Relaxed structures: Pm-3m Ti3AlN(100) on Pm-3m BaSnO3(100)

5 cells of Ti3AlN(100) on 5 of BaSnO3(100), with [01-2] along [012]; the film is strained by +0.3% and +0.3% in the plane and −0.2% along its normal. The learned potential PET-MAD placed the film on the substrate, for up to three pairs of terminations. DFT then relaxed up to 6 Å on each side of the interface, with the rest of the substrate held and the rest of the film rigid, and the same atoms of each slab alone.

The interface (15 Al, 25 Ba, 15 N, 75 O, 25 Sn and 45 Ti atoms), relaxed in r2SCAN+rVV10:
200
Lattice="4.1233 8.2465 0 -8.2465 4.1233 0 0 0 44.8" pbc="T T F"
O -2.065 2.06 6.817
O -6.188 6.183 6.817
O -2.065 6.183 6.817
O 2.059 6.183 6.817
O -2.065 10.307 6.817
Ba -8.245 4.122 6.941
Ba -4.122 4.122 6.941
Ba 0.001 4.122 6.941
Ba -4.122 8.245 6.941
Ba 0.001 8.245 6.941
Sn -2.063 2.059 8.856
O 0 2.06 8.877
O -6.184 4.122 8.878
O -2.061 4.122 8.878
Sn -6.186 6.183 8.856
O -4.123 6.183 8.877
Sn -2.063 6.183 8.856
O 0 6.183 8.877
Sn 2.061 6.183 8.856
O -6.184 8.245 8.878
O -2.061 8.245 8.878
O 2.062 8.245 8.878
O -4.123 10.307 8.877
Sn -2.063 10.306 8.856
O 0 10.307 8.877
O -2.063 2.062 10.927
O -6.186 6.185 10.927
O -2.063 6.185 10.927
O 2.061 6.185 10.927
O -2.063 10.309 10.927
Ba -4.126 4.12 10.956
Ba -0.003 4.12 10.956
Ba -4.126 8.244 10.956
Ba -0.002 8.244 10.956
Ba 4.121 8.244 10.956
O -4.123 2.062 12.99
Sn -2.062 2.062 12.99
O 0 2.062 12.99
O -6.185 4.123 12.99
O -2.062 4.123 12.99
O 2.062 4.123 12.99
Sn -6.185 6.185 12.99
O -4.123 6.185 12.99
Sn -2.062 6.185 12.99
O 0 6.185 12.99
Sn 2.062 6.185 12.99
O -2.062 8.247 12.99
O 2.062 8.246 12.99
O -4.123 10.308 12.99
Sn -2.062 10.308 12.99
Ba 0 0 15.052
O -2.062 2.062 15.052
Ba -4.123 4.123 15.052
Ba 0 4.123 15.052
O -6.185 6.185 15.052
O -2.062 6.185 15.052
O 2.062 6.185 15.052
Ba -4.123 8.246 15.052
Ba 0 8.246 15.052
O -2.062 10.308 15.052
O -4.123 2.062 17.113
Sn -2.062 2.062 17.113
O 0 2.062 17.113
O -6.185 4.123 17.113
O -2.062 4.123 17.113
O 2.062 4.123 17.113
Sn -6.185 6.185 17.113
O -4.123 6.185 17.113
Sn -2.062 6.185 17.113
O 0 6.185 17.113
Sn 2.062 6.185 17.113
O -2.062 8.247 17.113
O 2.062 8.246 17.113
O -4.123 10.308 17.113
Sn -2.062 10.308 17.113
Ba 0 0 19.175
O -2.062 2.062 19.175
Ba -4.123 4.123 19.175
Ba 0 4.123 19.175
O -6.185 6.185 19.175
O -2.062 6.185 19.175
O 2.062 6.185 19.175
Ba -4.123 8.246 19.175
Ba 0 8.246 19.175
O -2.062 10.308 19.175
Sn -2.054 2.084 21.234
O -2.042 4.137 21.188
O 2.06 4.121 21.167
O -4.127 6.14 21.25
Sn -6.18 6.194 21.244
Sn -2.08 6.178 21.231
O -0.039 6.188 21.247
Sn 2.027 6.17 21.247
O -2.114 8.216 21.188
Sn -2.058 10.272 21.245
O 0.009 10.302 21.212
O 0.004 2.068 21.263
O -6.177 4.109 21.283
O 2.026 8.257 21.253
O -4.132 10.323 21.29
Ba -4.101 4.062 23.161
Ba -0.006 8.188 23.247
Ba 4.049 8.224 23.159
O -2.056 2.316 23.337
Ba 0.064 4.15 23.348
O 1.88 6.037 23.307
O -6.145 6.425 23.346
Ba -4.188 8.31 23.292
O -1.895 9.993 23.312
O -2.116 6.142 23.4
O -6.211 4.071 24.575
O 2 8.29 24.79
O -4.178 10.336 24.914
Sn -2.162 10.447 25.313
Sn -1.984 1.986 25.395
Sn -6.076 5.893 25.374
Sn -2.199 6.109 25.436
Sn 2.166 6.405 25.479
O 1.746 4.373 25.73
O -4.04 5.186 25.701
O -0.374 6.962 25.726
O -3.996 2.138 25.796
O -1.419 4.257 25.768
O -3.225 7.791 25.803
O -7.781 4.277 26.824
Ti 1.853 3.811 27.563
Al -1.012 4.11 27.568
Ti -3.919 4.64 27.606
Ti -0.315 7.132 27.621
Al -3.427 7.753 27.592
Al -0.143 10.039 27.594
Ti -1.061 0.936 27.786
Ti -3.286 10.806 27.792
Al -6.676 5.12 28.001
Al 2.278 6.636 28.139
Ti -2.219 5.911 29.41
Ti -2.593 3.031 29.573
Ti -1.774 8.789 29.578
N -1.431 1.334 29.75
Ti 0.246 2.564 29.701
Ti -5.469 3.394 29.712
N 1.895 3.808 29.689
N -3.842 4.661 29.686
Ti 0.567 5.387 29.707
Ti -5.036 6.336 29.668
N -0.59 7.121 29.696
Ti -4.656 9.091 29.741
Ti 1.024 8.387 29.79
N -3.036 10.402 29.76
Ti 3.944 7.908 30.014
Ti -3.791 4.665 31.737
Ti -0.675 7.085 31.747
Ti -1.429 1.443 31.785
Ti 1.891 3.786 31.755
Al -0.998 4.236 31.755
Al -6.727 5.056 31.781
Al 2.267 6.671 31.784
Al -3.462 7.507 31.759
Al -0.16 10.003 31.768
Ti -2.969 10.317 31.787
N -1.404 1.333 33.804
Ti 0.245 2.569 33.802
Ti -2.64 2.984 33.804
Ti -5.527 3.393 33.802
N 1.895 3.807 33.804
N -3.878 4.632 33.804
Ti 0.658 5.458 33.804
Ti -2.228 5.867 33.802
Ti -5.114 6.282 33.804
N -0.58 7.106 33.804
Ti 3.957 7.932 33.804
Ti 1.07 8.341 33.802
Ti -1.816 8.756 33.804
Ti -4.702 9.166 33.802
N -3.053 10.405 33.804
Ti -1.404 1.334 35.845
Ti 1.895 3.808 35.845
Ti -3.878 4.633 35.845
Ti -0.579 7.107 35.845
Ti -3.053 10.405 35.845
Al -0.989 4.219 35.853
Al -6.761 5.044 35.853
Al 2.31 6.693 35.853
Al -3.463 7.518 35.853
Al -0.164 9.992 35.853
Ti 0.246 2.569 37.702
Ti -2.638 2.979 37.7
Ti -5.527 3.393 37.702
Ti 0.66 5.454 37.7
Ti -2.228 5.867 37.702
Ti -5.112 6.278 37.7
Ti 3.959 7.928 37.7
Ti 1.071 8.341 37.702
Ti -1.814 8.752 37.7
Ti -4.702 9.166 37.702
N -1.401 1.33 38.035
N 1.897 3.804 38.035
N -3.876 4.629 38.035
N -0.577 7.103 38.035
N -3.051 10.402 38.035

The strained slab of Pm-3m Ti3AlN(100) alone (15 Al, 15 N and 45 Ti atoms), relaxed in r2SCAN+rVV10:
75
Lattice="4.1233 8.2465 0 -8.2465 4.1233 0 0 0 24" pbc="T T F"
Ti -1.502 1.304 6.853
Ti 1.797 3.778 6.853
Al -1.09 4.19 6.878
Ti -3.976 4.603 6.853
Al -6.862 5.015 6.878
Al 2.209 6.664 6.878
Ti -0.677 7.077 6.853
Al -3.564 7.489 6.878
Al -0.265 9.963 6.878
Ti -3.151 10.375 6.853
N -1.502 1.304 8.834
N 1.796 3.778 8.834
N -3.976 4.603 8.834
N -0.678 7.077 8.834
N -3.152 10.375 8.834
Ti 0.147 2.541 8.907
Ti -2.739 2.953 8.906
Ti -5.625 3.365 8.906
Ti 0.56 5.427 8.906
Ti -2.327 5.84 8.907
Ti -5.213 6.252 8.906
Ti 3.858 7.901 8.906
Ti 0.972 8.313 8.906
Ti -1.914 8.726 8.906
Ti -4.801 9.138 8.906
Ti -1.502 1.304 10.883
Ti 1.796 3.778 10.883
Al -1.09 4.19 10.893
Ti -3.976 4.603 10.883
Al -6.863 5.015 10.893
Al 2.209 6.664 10.893
Ti -0.678 7.077 10.883
Al -3.564 7.489 10.893
Al -0.265 9.963 10.893
Ti -3.152 10.375 10.883
N -1.503 1.304 12.923
Ti 0.147 2.539 12.922
Ti -2.739 2.954 12.924
Ti -5.626 3.364 12.922
N 1.796 3.778 12.923
N -3.977 4.603 12.923
Ti 0.559 5.428 12.924
Ti -2.327 5.838 12.922
Ti -5.213 6.253 12.924
N -0.678 7.077 12.923
Ti 3.858 7.902 12.924
Ti 0.971 8.312 12.922
Ti -1.915 8.727 12.924
Ti -4.801 9.137 12.922
N -3.152 10.375 12.923
Ti -1.503 1.305 14.965
Ti 1.796 3.779 14.965
Al -1.088 4.19 14.973
Ti -3.977 4.603 14.965
Al -6.86 5.014 14.973
Al 2.211 6.664 14.973
Ti -0.678 7.077 14.965
Al -3.562 7.488 14.973
Al -0.263 9.962 14.973
Ti -3.152 10.376 14.965
Ti 0.147 2.539 16.822
Ti -2.737 2.95 16.82
Ti -5.625 3.364 16.822
Ti 0.561 5.424 16.82
Ti -2.327 5.838 16.822
Ti -5.211 6.249 16.82
Ti 3.86 7.898 16.82
Ti 0.972 8.312 16.822
Ti -1.913 8.723 16.82
Ti -4.801 9.137 16.822
N -1.5 1.301 17.155
N 1.798 3.775 17.155
N -3.974 4.6 17.155
N -0.676 7.074 17.155
N -3.15 10.372 17.155

The interface (15 Al, 25 Ba, 15 N, 75 O, 25 Sn and 45 Ti atoms), relaxed in r2SCAN+rVV10:
200
Lattice="4.1233 8.2465 0 -8.2465 4.1233 0 0 0 44.8" pbc="T T F"
O -2.065 2.06 6.781
O -6.188 6.183 6.781
O -2.065 6.183 6.781
O 2.059 6.183 6.781
O -2.065 10.307 6.781
Ba -8.245 4.122 6.905
Ba -4.122 4.122 6.905
Ba 0.001 4.122 6.905
Ba -4.122 8.245 6.905
Ba 0.001 8.245 6.905
Sn -2.063 2.059 8.82
O 0 2.06 8.842
O -6.184 4.122 8.842
O -2.061 4.122 8.842
Sn -6.186 6.183 8.82
O -4.123 6.183 8.842
Sn -2.063 6.183 8.82
O 0 6.183 8.842
Sn 2.061 6.183 8.82
O -6.184 8.245 8.842
O -2.061 8.245 8.842
O 2.062 8.245 8.842
O -4.123 10.307 8.842
Sn -2.063 10.306 8.82
O 0 10.307 8.842
O -2.063 2.062 10.891
Ba -4.126 4.12 10.92
Ba -0.003 4.12 10.92
O -6.186 6.185 10.891
O -2.063 6.185 10.891
O 2.061 6.185 10.891
Ba -4.126 8.244 10.92
Ba -0.002 8.244 10.92
Ba 4.121 8.244 10.92
O -2.063 10.309 10.891
O -4.123 2.062 12.954
Sn -2.062 2.062 12.954
O 0 2.062 12.954
O -6.185 4.123 12.954
O -2.062 4.123 12.954
O 2.062 4.123 12.954
Sn -6.185 6.185 12.954
O -4.123 6.185 12.954
Sn -2.062 6.185 12.954
O 0 6.185 12.954
Sn 2.062 6.185 12.954
O -2.062 8.247 12.954
O 2.062 8.246 12.954
O -4.123 10.308 12.954
Sn -2.062 10.308 12.954
Ba 0 0 15.016
O -2.062 2.062 15.016
Ba -4.123 4.123 15.016
Ba 0 4.123 15.016
O -6.185 6.185 15.016
O -2.062 6.185 15.016
O 2.062 6.185 15.016
Ba -4.123 8.246 15.016
Ba 0 8.246 15.016
O -2.062 10.308 15.016
O -4.123 2.062 17.078
Sn -2.062 2.062 17.078
O 0 2.062 17.078
O -6.185 4.123 17.078
O -2.062 4.123 17.078
O 2.062 4.123 17.078
Sn -6.185 6.185 17.078
O -4.123 6.185 17.078
Sn -2.062 6.185 17.078
O 0 6.185 17.078
Sn 2.062 6.185 17.078
O -2.062 8.247 17.078
O 2.062 8.246 17.078
O -4.123 10.308 17.078
Sn -2.062 10.308 17.078
Ba 0 0 19.139
O -2.062 2.062 19.139
Ba -4.123 4.123 19.139
Ba 0 4.123 19.139
O -6.185 6.185 19.139
O -2.062 6.185 19.139
O 2.062 6.185 19.139
Ba -4.123 8.246 19.139
Ba 0 8.246 19.139
O -2.062 10.308 19.139
O -4.141 6.224 21.149
O 0.019 2.025 21.151
O -4.102 2.076 21.231
Sn -2.026 2.062 21.219
O -6.146 4.142 21.151
O -2.061 4.124 21.16
O 2.024 4.106 21.15
Sn -6.184 6.186 21.172
Sn -2.097 6.186 21.218
O -0.02 6.172 21.23
Sn 2.062 6.15 21.218
O 2.076 8.227 21.231
O -2.075 8.268 21.231
O -4.123 10.309 21.16
Sn -2.061 10.345 21.219
Ba 0.002 8.247 23.117
Ba -4.063 4.082 23.209
Ba -0.059 4.168 23.211
Ba 4.082 8.189 23.211
Ba -4.08 8.309 23.209
O -1.807 2.194 23.309
O 2.191 5.934 23.306
O -2.313 6.056 23.306
O -6.183 6.187 23.268
O -2.193 10.563 23.308
O -4.041 2.037 24.789
O -0.081 6.213 24.795
O 2.037 8.166 24.793
O -2.033 8.329 24.791
Sn -6.18 6.189 25.248
Sn -2.147 1.832 25.384
Sn 1.833 6.27 25.382
Sn -1.978 6.417 25.381
Sn -1.829 10.224 25.383
O -2.065 4.135 25.522
O -4.128 10.302 25.521
O 0.24 1.296 25.626
O 1.302 3.896 25.623
O -5.409 4.362 25.626
O -4.349 6.954 25.622
Ti -2.059 4.136 27.346
Ti -4.125 10.306 27.346
Ti 0.186 1.012 27.5
Ti 1.019 3.958 27.499
Ti -5.123 4.31 27.499
Ti -4.29 7.239 27.497
N -6.178 6.193 27.772
N -3.723 2.939 27.87
N -0.386 5.325 27.869
N 2.937 7.859 27.869
N -2.923 8.646 27.87
Ti 1.259 6.676 28.187
Ti -1.571 7.003 28.187
Ti 1.59 9.509 28.188
Ti -1.247 9.836 28.186
Ti -6.176 6.194 29.827
Al -0.803 2.436 29.887
Ti -3.672 3.09 29.916
Al -6.543 3.321 29.888
Al 2.434 4.944 29.888
Ti -0.436 5.176 29.916
Al -3.304 5.828 29.888
Ti 3.088 7.811 29.916
Ti -3.074 8.699 29.916
Al 0.007 8.257 30.017
Ti -2.428 1.264 31.856
N -3.698 2.892 31.93
Ti 0.801 3.684 31.936
Ti -4.909 4.581 31.937
Ti -7.79 4.925 31.936
N -0.411 5.373 31.93
N -6.178 6.194 31.895
Ti 1.261 6.569 31.856
Ti -1.678 7.003 31.856
Ti -4.564 7.462 31.937
N 2.89 7.838 31.93
N -2.876 8.674 31.929
Ti -1.246 9.943 31.857
Ti -2.054 4.133 31.974
Ti -4.116 10.317 31.974
Al -0.818 2.483 33.948
Al -6.591 3.307 33.948
Al -3.292 5.781 33.948
Al 0.007 8.255 33.948
Al -5.766 9.08 33.948
Ti -3.703 2.897 33.967
Ti -0.404 5.371 33.967
Ti -6.176 6.195 33.967
Ti 2.895 7.844 33.967
Ti -2.878 8.669 33.967
Ti 0.416 0.831 35.996
Ti -2.467 1.249 35.997
N -3.708 2.894 36.011
Ti 0.832 3.723 35.997
Ti -2.058 4.13 35.996
Ti -4.941 4.548 35.997
N -0.41 5.368 36.011
N -6.182 6.193 36.011
Ti 1.241 6.604 35.996
Ti -1.642 7.022 35.997
Ti -4.532 7.428 35.996
N 2.889 7.842 36.011
N -2.884 8.667 36.011
Ti -1.233 9.902 35.996
Ti -4.116 10.32 35.997
Al -0.816 2.485 37.943
Al -6.589 3.31 37.943
Al -3.29 5.784 37.943
Al 0.008 8.258 37.943
Al -5.764 9.082 37.943
Ti -3.702 2.898 38.01
Ti -0.403 5.372 38.01
Ti -6.176 6.197 38.01
Ti 2.896 7.846 38.01
Ti -2.877 8.671 38.01

The strained slab of Pm-3m Ti3AlN(100) alone (15 Al, 15 N and 45 Ti atoms), relaxed in r2SCAN+rVV10:
75
Lattice="4.1233 8.2465 0 -8.2465 4.1233 0 0 0 24" pbc="T T F"
N -3.701 2.895 6.847
N -0.402 5.369 6.847
N -6.175 6.193 6.847
N 2.896 7.843 6.847
N -2.876 8.667 6.847
Ti -2.464 1.245 7.17
Ti 0.834 3.719 7.17
Ti -2.052 4.132 7.17
Ti -4.938 4.544 7.17
Ti -7.825 4.957 7.17
Ti 1.247 6.606 7.17
Ti -1.64 7.018 7.17
Ti -4.526 7.431 7.17
Ti -1.228 9.905 7.17
Ti -4.113 10.317 7.17
Al -0.815 2.483 9.013
Ti -3.701 2.895 9.035
Al -6.588 3.307 9.013
Ti -0.402 5.369 9.035
Al -3.289 5.781 9.013
Ti -6.175 6.194 9.035
Ti 2.896 7.843 9.035
Al 0.009 8.255 9.013
Ti -2.876 8.668 9.035
Al -5.763 9.08 9.013
Ti -2.464 1.246 11.08
N -3.702 2.895 11.066
Ti 0.835 3.72 11.08
Ti -2.052 4.132 11.08
Ti -4.938 4.545 11.08
Ti -7.824 4.957 11.08
N -0.404 5.369 11.066
N -6.176 6.194 11.066
Ti 1.247 6.606 11.08
Ti -1.639 7.019 11.08
Ti -4.526 7.431 11.08
N 2.895 7.843 11.066
N -2.878 8.668 11.066
Ti -1.227 9.905 11.08
Ti -4.113 10.318 11.08
Al -0.816 2.482 13.093
Ti -3.7 2.896 13.112
Al -6.588 3.307 13.093
Ti -0.402 5.37 13.112
Al -3.29 5.781 13.093
Ti -6.174 6.195 13.112
Ti 2.897 7.844 13.112
Al 0.009 8.255 13.093
Ti -2.876 8.669 13.112
Al -5.764 9.08 13.093
Ti -2.464 1.249 15.143
Ti 0.834 3.723 15.143
Ti -2.056 4.13 15.142
Ti -4.938 4.548 15.143
Ti -7.828 4.954 15.142
Ti 1.243 6.604 15.142
Ti -1.64 7.022 15.143
Ti -4.53 7.428 15.142
Ti -1.231 9.902 15.142
Ti -4.114 10.32 15.143
N -3.706 2.894 15.156
N -0.407 5.368 15.156
N -6.18 6.193 15.156
N 2.892 7.842 15.156
N -2.881 8.667 15.156
Al -0.814 2.485 17.089
Al -6.586 3.31 17.089
Al -3.288 5.784 17.089
Al 0.011 8.258 17.089
Al -5.762 9.082 17.089
Ti -3.699 2.898 17.156
Ti -0.401 5.372 17.156
Ti -6.173 6.197 17.156
Ti 2.898 7.846 17.156
Ti -2.875 8.671 17.156
